Relaxed structures: Pbcn CaNb2O6(100) on P-4m2 AlGaAs2(100) [zincblende (110)]

3 cells of CaNb2O6(100) on 4 of AlGaAs2(100), with [010] along [001]; the film is strained by +2.3% and −1.1% in the plane and −0.8% along its normal. The learned potential PET-MAD placed the film on the substrate, for up to three pairs of terminations. DFT then relaxed up to 6 Å on each side of the interface, with the rest of the substrate held and the rest of the film rigid, and the same atoms of each slab alone.

The interface (24 Al, 48 As, 18 Ca, 24 Ga, 36 Nb and 108 O atoms), relaxed in r2SCAN+rVV10:
258
Lattice="0 5.6719 0 -15.9836 0 0 0 0 60.48" pbc="T T F"
As -13.989 4.082 7.164
As -9.993 4.082 7.164
As -5.997 4.082 7.164
As -2.001 4.082 7.164
Ga -11.991 5.254 7.856
Ga -7.995 5.254 7.856
Ga -3.999 5.254 7.856
Ga -0.003 5.254 7.856
Al -13.986 2.846 9.296
Al -9.99 2.846 9.296
Al -5.994 2.846 9.296
Al -1.998 2.846 9.296
As -11.99 1.431 9.413
As -7.994 1.431 9.413
As -3.998 1.431 9.413
As -0.002 1.431 9.413
As -13.983 4.216 11.368
As -9.987 4.216 11.368
As -5.991 4.216 11.368
As -1.995 4.216 11.368
Ga -15.98 5.653 11.411
Ga -11.984 5.653 11.411
Ga -7.988 5.653 11.411
Ga -3.992 5.653 11.411
As -11.988 1.421 13.39
As -7.992 1.421 13.39
As -3.996 1.421 13.39
As 0 1.421 13.39
Al -13.986 2.836 13.39
Al -9.99 2.836 13.39
Al -5.994 2.836 13.39
Al -1.998 2.836 13.39
Ga -11.988 0 15.388
Ga -7.992 0 15.388
Ga -3.996 0 15.388
Ga 0 0 15.388
As -13.986 4.251 15.388
As -9.99 4.251 15.388
As -5.994 4.251 15.388
As -1.998 4.251 15.388
As -11.988 1.421 17.386
As -7.992 1.421 17.386
As -3.996 1.421 17.386
As 0 1.421 17.386
Al -13.986 2.836 17.386
Al -9.99 2.836 17.386
Al -5.994 2.836 17.386
Al -1.998 2.836 17.386
Ga -11.988 0 19.384
Ga -7.992 0 19.384
Ga -3.996 0 19.384
Ga 0 0 19.384
As -13.986 4.251 19.384
As -9.99 4.251 19.384
As -5.994 4.251 19.384
As -1.998 4.251 19.384
As -11.988 1.421 21.381
As -7.992 1.421 21.381
As -3.996 1.421 21.381
As 0 1.421 21.381
Al -13.986 2.836 21.381
Al -9.99 2.836 21.381
Al -5.994 2.836 21.381
Al -1.998 2.836 21.381
Ga -11.988 0 23.38
Ga -7.992 0 23.38
Ga -3.996 0 23.38
Ga 0 0 23.38
As -13.986 4.251 23.38
As -9.99 4.251 23.38
As -5.994 4.251 23.38
As -1.998 4.251 23.38
As -7.992 1.438 25.347
As -12.018 1.428 25.366
As -3.963 1.417 25.381
As -0.037 1.402 25.413
Al -14.035 2.84 25.385
Al -10.008 2.83 25.358
Al -5.967 2.837 25.383
Al -1.994 2.894 25.499
Ga -7.985 0.036 27.341
As -10.019 4.307 27.346
Ga -12.042 0.026 27.377
Ga -3.872 0.036 27.416
As -14.061 4.3 27.396
As -5.955 4.337 27.363
Ga -0.132 0.059 27.498
As -1.992 4.144 27.704
Al -14.035 2.435 28.938
Al -10.079 2.494 28.919
Al -5.986 2.569 28.991
As -8.02 1.391 29.388
As -4.023 1.36 29.436
As -12.015 1.249 29.507
As -15.947 1.21 29.659
Al -1.963 2.607 29.987
Ca -3.114 5.276 31.502
Ca -13.842 5.373 31.483
Ca -8.418 5.231 31.607
O -2.241 3.187 31.652
O -12.962 3.515 32.321
O -7.494 3.42 32.397
O -10.286 4.548 32.516
O -14.879 1.531 32.635
O -9.504 1.465 32.604
O -4.229 1.547 32.615
O -4.783 4.533 32.638
O -15.639 4.607 32.552
O -6.926 0.693 32.73
O -1.709 0.723 32.723
O -12.344 0.752 32.707
Nb -2.743 2.263 33.427
Nb -13.367 2.304 33.548
Nb -10.761 0.188 33.613
Nb -8.028 2.218 33.584
Nb -5.386 0.161 33.706
Nb -0.05 0.236 33.686
O -6.262 2.017 34.75
O -11.622 2.058 34.713
O -0.987 2.104 34.662
O -14.331 0.393 34.817
O -8.982 0.359 34.784
O -3.6 0.475 34.776
O -3.556 3.242 34.862
O -14.295 3.232 34.978
O -8.939 3.2 34.986
O -11.63 4.85 35.034
O -0.989 4.876 35.047
O -6.284 4.828 35.06
Nb -10.703 2.973 36.141
Nb -0.044 2.978 36.142
Nb -13.36 5.06 36.137
Nb -8.062 5.065 36.139
Nb -2.698 5.075 36.127
Nb -5.379 2.987 36.163
O -12.219 3.626 37.141
O -6.891 3.626 37.141
O -1.563 3.626 37.141
O -14.884 4.389 37.139
O -9.556 4.389 37.139
O -4.228 4.389 37.139
O -12.837 0.648 37.273
O -7.509 0.648 37.273
O -2.181 0.648 37.273
O -15.502 1.694 37.272
O -10.174 1.694 37.272
O -4.846 1.694 37.272
Ca -13.679 2.453 38.592
Ca -8.351 2.453 38.592
Ca -3.023 2.453 38.592
Ca -11.01 5.562 38.592
Ca -5.682 5.562 38.592
Ca -0.354 5.562 38.592
O -14.515 0.653 39.917
O -9.187 0.653 39.917
O -3.859 0.653 39.917
O -11.85 1.693 39.911
O -6.522 1.693 39.911
O -1.194 1.693 39.911
O -15.136 3.63 40.043
O -9.808 3.63 40.043
O -4.48 3.63 40.043
O -12.47 4.388 40.043
O -7.142 4.388 40.043
O -1.814 4.388 40.043
Nb -11.314 2.962 41.043
Nb -5.986 2.962 41.043
Nb -0.659 2.962 41.043
Nb -13.976 5.053 41.044
Nb -8.649 5.053 41.044
Nb -3.321 5.053 41.044
O -13.081 3.195 42.174
O -7.753 3.195 42.174
O -2.425 3.195 42.174
O -15.739 4.818 42.18
O -10.411 4.818 42.18
O -5.083 4.818 42.18
O -13.075 0.359 42.441
O -7.747 0.359 42.441
O -2.419 0.359 42.441
O -15.74 1.983 42.44
O -10.412 1.983 42.44
O -5.085 1.983 42.44
Nb -11.312 0.126 43.574
Nb -5.984 0.126 43.574
Nb -0.657 0.126 43.574
Nb -13.979 2.218 43.575
Nb -8.651 2.218 43.575
Nb -3.323 2.218 43.575
O -15.132 0.791 44.574
O -9.804 0.791 44.574
O -4.476 0.791 44.574
O -12.468 1.554 44.573
O -7.14 1.554 44.573
O -1.812 1.554 44.573
O -14.514 3.488 44.706
O -9.186 3.488 44.706
O -3.858 3.488 44.706
O -11.849 4.529 44.705
O -6.521 4.529 44.705
O -1.193 4.529 44.705
Ca -11.012 2.728 46.026
Ca -5.685 2.728 46.026
Ca -0.357 2.728 46.026
Ca -13.673 5.287 46.026
Ca -8.345 5.287 46.026
Ca -3.018 5.287 46.026
O -12.837 3.481 47.344
O -7.509 3.481 47.344
O -2.181 3.481 47.344
O -15.499 4.531 47.348
O -10.171 4.531 47.348
O -4.843 4.531 47.348
O -12.223 0.785 47.481
O -6.895 0.785 47.481
O -1.567 0.785 47.481
O -14.888 1.555 47.483
O -9.56 1.555 47.483
O -4.232 1.555 47.483
Nb -10.71 0.121 48.48
Nb -5.382 0.121 48.48
Nb -0.054 0.121 48.48
Nb -13.371 2.209 48.476
Nb -8.043 2.209 48.476
Nb -2.715 2.209 48.476
O -14.29 0.354 49.606
O -8.962 0.354 49.606
O -3.634 0.354 49.606
O -11.623 1.966 49.643
O -6.295 1.966 49.643
O -0.968 1.966 49.643
O -14.275 3.166 49.893
O -8.947 3.166 49.893
O -3.619 3.166 49.893
O -11.627 4.808 49.853
O -6.299 4.808 49.853
O -0.971 4.808 49.853
Nb -13.387 5.007 50.978
Nb -8.059 5.007 50.978
Nb -2.731 5.007 50.978
Nb -10.704 2.924 51.055
Nb -5.377 2.924 51.055
Nb -0.049 2.924 51.055
O -14.914 4.403 51.969
O -9.586 4.403 51.969
O -4.258 4.403 51.969
O -12.914 0.602 52.133
O -7.586 0.602 52.133
O -2.258 0.602 52.133
O -12.144 3.705 52.052
O -6.816 3.705 52.052
O -1.488 3.705 52.052
O -15.557 1.69 52.235
O -10.229 1.69 52.235
O -4.901 1.69 52.235
Ca -11.077 5.544 53.027
Ca -5.749 5.544 53.027
Ca -0.421 5.544 53.027

The strained slab of Pbcn CaNb2O6(100) alone (18 Ca, 36 Nb and 108 O atoms), relaxed in r2SCAN+rVV10:
162
Lattice="0 5.6719 0 -15.9836 0 0 0 0 34.56" pbc="T T F"
Ca -13.764 5.367 6.583
Ca -8.435 5.366 6.583
Ca -3.108 5.366 6.583
O -12.898 3.553 7.352
O -7.57 3.553 7.353
O -2.242 3.553 7.353
O -14.824 1.535 7.539
O -9.496 1.535 7.539
O -4.168 1.535 7.539
O -15.599 4.636 7.466
O -10.271 4.636 7.466
O -4.944 4.636 7.465
O -12.267 0.844 7.61
O -6.939 0.844 7.61
O -1.611 0.844 7.61
Nb -13.373 2.322 8.537
Nb -8.045 2.322 8.537
Nb -2.717 2.322 8.537
Nb -10.739 0.244 8.612
Nb -5.411 0.244 8.612
Nb -0.083 0.244 8.612
O -14.315 0.43 9.738
O -8.986 0.43 9.738
O -3.659 0.429 9.738
O -11.634 2.079 9.699
O -6.307 2.079 9.699
O -0.979 2.079 9.699
O -14.307 3.27 9.946
O -8.979 3.27 9.946
O -3.651 3.27 9.946
O -11.652 4.897 9.985
O -6.324 4.897 9.985
O -0.996 4.897 9.985
Nb -10.716 3.037 11.116
Nb -5.388 3.037 11.116
Nb -0.06 3.037 11.116
Nb -13.383 5.121 11.11
Nb -8.055 5.121 11.11
Nb -2.727 5.121 11.11
O -12.238 3.69 12.112
O -6.91 3.69 12.112
O -1.582 3.69 12.112
O -14.902 4.454 12.109
O -9.575 4.454 12.109
O -4.247 4.454 12.109
O -12.856 0.712 12.244
O -7.528 0.712 12.244
O -2.2 0.712 12.244
O -15.521 1.758 12.242
O -10.193 1.758 12.242
O -4.865 1.758 12.242
Ca -13.698 2.517 13.563
Ca -8.37 2.517 13.563
Ca -3.042 2.517 13.563
Ca -11.029 5.626 13.563
Ca -5.701 5.626 13.563
Ca -0.373 5.626 13.563
O -14.534 0.717 14.887
O -9.206 0.717 14.887
O -3.878 0.717 14.887
O -11.868 1.757 14.882
O -6.541 1.757 14.882
O -1.213 1.757 14.882
O -15.155 3.694 15.013
O -9.827 3.694 15.013
O -4.499 3.694 15.013
O -12.488 4.453 15.013
O -7.16 4.453 15.013
O -1.833 4.453 15.013
Nb -11.333 3.026 16.013
Nb -6.005 3.026 16.013
Nb -0.677 3.026 16.013
Nb -13.995 5.118 16.015
Nb -8.668 5.118 16.015
Nb -3.34 5.118 16.015
O -13.099 3.26 17.145
O -7.772 3.26 17.145
O -2.444 3.26 17.145
O -15.757 4.882 17.15
O -10.43 4.882 17.15
O -5.102 4.882 17.15
O -13.094 0.423 17.411
O -7.766 0.423 17.411
O -2.438 0.423 17.411
O -15.759 2.048 17.411
O -10.431 2.048 17.411
O -5.104 2.048 17.411
Nb -11.331 0.19 18.545
Nb -6.003 0.19 18.545
Nb -0.675 0.19 18.545
Nb -13.998 2.283 18.546
Nb -8.67 2.283 18.546
Nb -3.342 2.283 18.546
O -15.151 0.856 19.545
O -9.823 0.856 19.545
O -4.495 0.856 19.545
O -12.487 1.619 19.543
O -7.159 1.619 19.543
O -1.831 1.619 19.543
O -14.533 3.552 19.676
O -9.205 3.552 19.676
O -3.877 3.552 19.676
O -11.868 4.594 19.676
O -6.54 4.594 19.676
O -1.212 4.594 19.676
Ca -11.031 2.792 20.997
Ca -5.704 2.792 20.997
Ca -0.376 2.792 20.997
Ca -13.692 5.352 20.996
Ca -8.364 5.352 20.996
Ca -3.036 5.352 20.996
O -12.856 3.546 22.314
O -7.528 3.546 22.314
O -2.2 3.546 22.314
O -15.518 4.596 22.318
O -10.19 4.596 22.318
O -4.862 4.596 22.318
O -12.242 0.85 22.452
O -6.914 0.85 22.452
O -1.586 0.85 22.452
O -14.907 1.62 22.453
O -9.579 1.62 22.453
O -4.251 1.62 22.453
Nb -13.389 2.274 23.447
Nb -8.062 2.274 23.447
Nb -2.734 2.274 23.447
Nb -10.729 0.186 23.45
Nb -5.401 0.186 23.45
Nb -0.073 0.186 23.45
O -14.309 0.419 24.577
O -8.981 0.419 24.577
O -3.653 0.419 24.577
O -11.642 2.031 24.613
O -6.314 2.031 24.613
O -0.987 2.031 24.613
O -11.646 4.873 24.824
O -6.318 4.873 24.824
O -0.99 4.873 24.824
O -14.294 3.231 24.864
O -8.966 3.231 24.864
O -3.638 3.231 24.864
Nb -13.406 5.071 25.949
Nb -8.078 5.071 25.949
Nb -2.75 5.071 25.949
Nb -10.723 2.988 26.025
Nb -5.396 2.988 26.025
Nb -0.068 2.988 26.025
O -14.933 4.468 26.94
O -9.605 4.468 26.94
O -4.277 4.468 26.94
O -12.163 3.769 27.023
O -6.835 3.769 27.023
O -1.507 3.769 27.023
O -12.932 0.667 27.103
O -7.605 0.667 27.103
O -2.277 0.667 27.103
O -15.576 1.754 27.205
O -10.248 1.754 27.205
O -4.92 1.754 27.205
Ca -11.096 5.608 27.998
Ca -5.768 5.608 27.998
Ca -0.44 5.608 27.998

The interface (24 Al, 48 As, 18 Ca, 24 Ga, 36 Nb and 108 O atoms), relaxed in r2SCAN+rVV10:
258
Lattice="0 5.6719 0 -15.9836 0 0 0 0 60.48" pbc="T T F"
As -11.997 1.241 7.093
As -8.001 1.241 7.093
As -4.005 1.241 7.093
As -0.009 1.241 7.093
Al -13.994 2.427 7.75
Al -9.998 2.427 7.75
Al -6.002 2.427 7.75
Al -2.006 2.427 7.75
Ga -11.988 0.022 9.24
Ga -7.992 0.022 9.24
Ga -3.996 0.022 9.24
Ga 0 0.022 9.24
As -13.987 4.26 9.332
As -9.991 4.26 9.332
As -5.995 4.26 9.332
As -1.999 4.26 9.332
As -11.991 1.405 11.307
As -7.995 1.405 11.307
As -3.999 1.405 11.307
As -0.003 1.405 11.307
Al -13.988 2.828 11.332
Al -9.992 2.828 11.332
Al -5.996 2.828 11.332
Al -2 2.828 11.332
Ga -11.988 0 13.318
Ga -7.992 0 13.318
Ga -3.996 0 13.318
Ga 0 0 13.318
As -13.986 4.251 13.318
As -9.99 4.251 13.318
As -5.994 4.251 13.318
As -1.998 4.251 13.318
As -11.988 1.421 15.315
As -7.992 1.421 15.315
As -3.996 1.421 15.315
As 0 1.421 15.315
Al -13.986 2.836 15.315
Al -9.99 2.836 15.315
Al -5.994 2.836 15.315
Al -1.998 2.836 15.315
Ga -11.988 0 17.313
Ga -7.992 0 17.313
Ga -3.996 0 17.313
Ga 0 0 17.313
As -13.986 4.251 17.313
As -9.99 4.251 17.313
As -5.994 4.251 17.313
As -1.998 4.251 17.313
As -11.988 1.421 19.311
As -7.992 1.421 19.311
As -3.996 1.421 19.311
As 0 1.421 19.311
Al -13.986 2.836 19.311
Al -9.99 2.836 19.311
Al -5.994 2.836 19.311
Al -1.998 2.836 19.311
Ga -11.988 0 21.309
Ga -7.992 0 21.309
Ga -3.996 0 21.309
Ga 0 0 21.309
As -13.986 4.251 21.309
As -9.99 4.251 21.309
As -5.994 4.251 21.309
As -1.998 4.251 21.309
As -11.988 1.421 23.307
As -7.992 1.421 23.307
As -3.996 1.421 23.307
As 0 1.421 23.307
Al -13.986 2.836 23.307
Al -9.99 2.836 23.307
Al -5.994 2.836 23.307
Al -1.998 2.836 23.307
Ga -3.985 0.002 25.309
Ga 0.001 0.002 25.305
As -13.991 4.234 25.336
As -9.997 4.243 25.318
As -5.988 4.245 25.316
As -1.993 4.237 25.332
Ga -12 5.671 25.302
Ga -7.994 5.667 25.3
As -12.008 1.452 27.312
As -7.994 1.467 27.298
As -3.976 1.456 27.324
As 0.001 1.453 27.32
Al -13.996 2.895 27.424
Al -10.005 2.878 27.373
Al -5.981 2.882 27.368
Al -1.988 2.9 27.418
Ga -15.966 5.295 28.912
Ga -12.039 5.306 28.912
Ga -8.006 5.362 28.932
Ga -3.952 5.345 28.969
As -10.001 4.158 29.471
As -5.995 4.175 29.455
As -13.994 4.089 29.596
As -1.981 4.116 29.575
Ca -5.532 2.533 31.936
Ca -10.87 2.554 31.913
Ca -0.219 2.603 31.852
O -15.352 0.737 32.57
O -9.995 0.717 32.63
O -4.644 0.682 32.59
O -12.727 1.84 32.793
O -7.388 1.824 32.805
O -2.03 1.845 32.791
O -14.721 3.725 32.945
O -11.944 4.421 32.854
O -6.615 4.416 32.873
O -1.289 4.435 32.863
O -9.384 3.706 32.959
O -4.042 3.702 32.95
Nb -15.81 5.228 33.825
Nb -5.145 5.19 33.845
Nb -13.178 3.136 33.927
Nb -7.842 3.125 33.935
Nb -2.499 3.123 33.937
Nb -10.482 5.196 33.852
O -14.069 4.987 35.002
O -8.739 4.97 35.019
O -3.409 4.966 35.018
O -11.419 3.321 35.053
O -6.077 3.316 35.053
O -0.759 3.337 35.063
O -6.072 0.489 35.247
O -0.75 0.504 35.243
O -11.407 0.491 35.255
O -14.085 2.119 35.306
O -8.75 2.113 35.316
O -3.423 2.105 35.305
Nb -13.148 0.253 36.429
Nb -7.817 0.254 36.43
Nb -2.488 0.253 36.428
Nb -15.813 2.341 36.423
Nb -10.485 2.338 36.426
Nb -5.153 2.334 36.428
O -14.665 0.906 37.427
O -9.338 0.906 37.427
O -4.01 0.906 37.427
O -12.002 1.669 37.424
O -6.674 1.669 37.424
O -1.346 1.669 37.424
O -15.283 3.6 37.559
O -9.955 3.6 37.559
O -4.628 3.6 37.559
O -12.62 4.646 37.558
O -7.293 4.646 37.558
O -1.965 4.646 37.558
Ca -13.457 2.842 38.878
Ca -8.129 2.842 38.878
Ca -2.801 2.842 38.878
Ca -10.797 5.404 38.878
Ca -5.47 5.404 38.878
Ca -0.142 5.404 38.878
O -11.633 3.605 40.203
O -6.306 3.605 40.203
O -0.978 3.605 40.203
O -14.296 4.645 40.197
O -8.968 4.645 40.197
O -3.64 4.645 40.197
O -12.254 0.91 40.328
O -6.926 0.91 40.328
O -1.599 0.91 40.328
O -14.916 1.669 40.328
O -9.588 1.669 40.328
O -4.26 1.669 40.328
Nb -13.761 0.242 41.329
Nb -8.433 0.242 41.329
Nb -3.105 0.242 41.329
Nb -11.095 2.334 41.33
Nb -5.767 2.334 41.33
Nb -0.439 2.334 41.33
O -15.527 0.475 42.46
O -10.199 0.475 42.46
O -4.871 0.475 42.46
O -12.857 2.098 42.466
O -7.529 2.098 42.466
O -2.201 2.098 42.466
O -15.521 3.311 42.726
O -10.193 3.311 42.726
O -4.865 3.311 42.726
O -12.859 4.935 42.726
O -7.531 4.935 42.726
O -2.203 4.935 42.726
Nb -13.759 3.078 43.86
Nb -8.431 3.078 43.86
Nb -3.103 3.078 43.86
Nb -11.097 5.17 43.861
Nb -5.769 5.17 43.861
Nb -0.442 5.17 43.861
O -12.251 3.743 44.86
O -6.923 3.743 44.86
O -1.595 3.743 44.86
O -14.914 4.506 44.859
O -9.586 4.506 44.859
O -4.259 4.506 44.859
O -11.633 0.768 44.991
O -6.305 0.768 44.991
O -0.977 0.768 44.991
O -14.296 1.809 44.991
O -8.968 1.809 44.991
O -3.64 1.809 44.991
Ca -13.459 0.008 46.312
Ca -8.131 0.008 46.312
Ca -2.803 0.008 46.312
Ca -10.792 2.567 46.311
Ca -5.464 2.567 46.311
Ca -0.136 2.567 46.311
O -15.283 0.761 47.63
O -9.955 0.761 47.63
O -4.627 0.761 47.63
O -12.618 1.811 47.633
O -7.29 1.811 47.633
O -1.962 1.811 47.633
O -14.669 3.737 47.767
O -9.341 3.737 47.767
O -4.013 3.737 47.767
O -12.006 4.507 47.768
O -6.678 4.507 47.768
O -1.351 4.507 47.768
Nb -13.156 3.073 48.765
Nb -7.828 3.073 48.765
Nb -2.501 3.073 48.765
Nb -15.817 5.161 48.762
Nb -10.489 5.161 48.762
Nb -5.161 5.161 48.762
O -11.408 3.306 49.892
O -6.08 3.306 49.892
O -0.752 3.306 49.892
O -14.07 4.918 49.929
O -8.742 4.918 49.929
O -3.414 4.918 49.929
O -14.073 2.088 50.139
O -8.745 2.088 50.139
O -3.418 2.088 50.139
O -11.394 0.446 50.179
O -6.066 0.446 50.179
O -0.738 0.446 50.179
Nb -13.151 0.204 51.341
Nb -7.823 0.204 51.341
Nb -2.495 0.204 51.341
Nb -15.833 2.287 51.264
Nb -10.505 2.287 51.264
Nb -5.178 2.287 51.264
O -14.59 0.985 52.338
O -9.262 0.985 52.338
O -3.934 0.985 52.338
O -12.033 1.683 52.255
O -6.705 1.683 52.255
O -1.377 1.683 52.255
O -15.36 3.554 52.418
O -10.032 3.554 52.418
O -4.704 3.554 52.418
O -12.676 4.642 52.52
O -7.348 4.642 52.52
O -2.02 4.642 52.52
Ca -13.523 2.824 53.313
Ca -8.195 2.824 53.313
Ca -2.868 2.824 53.313
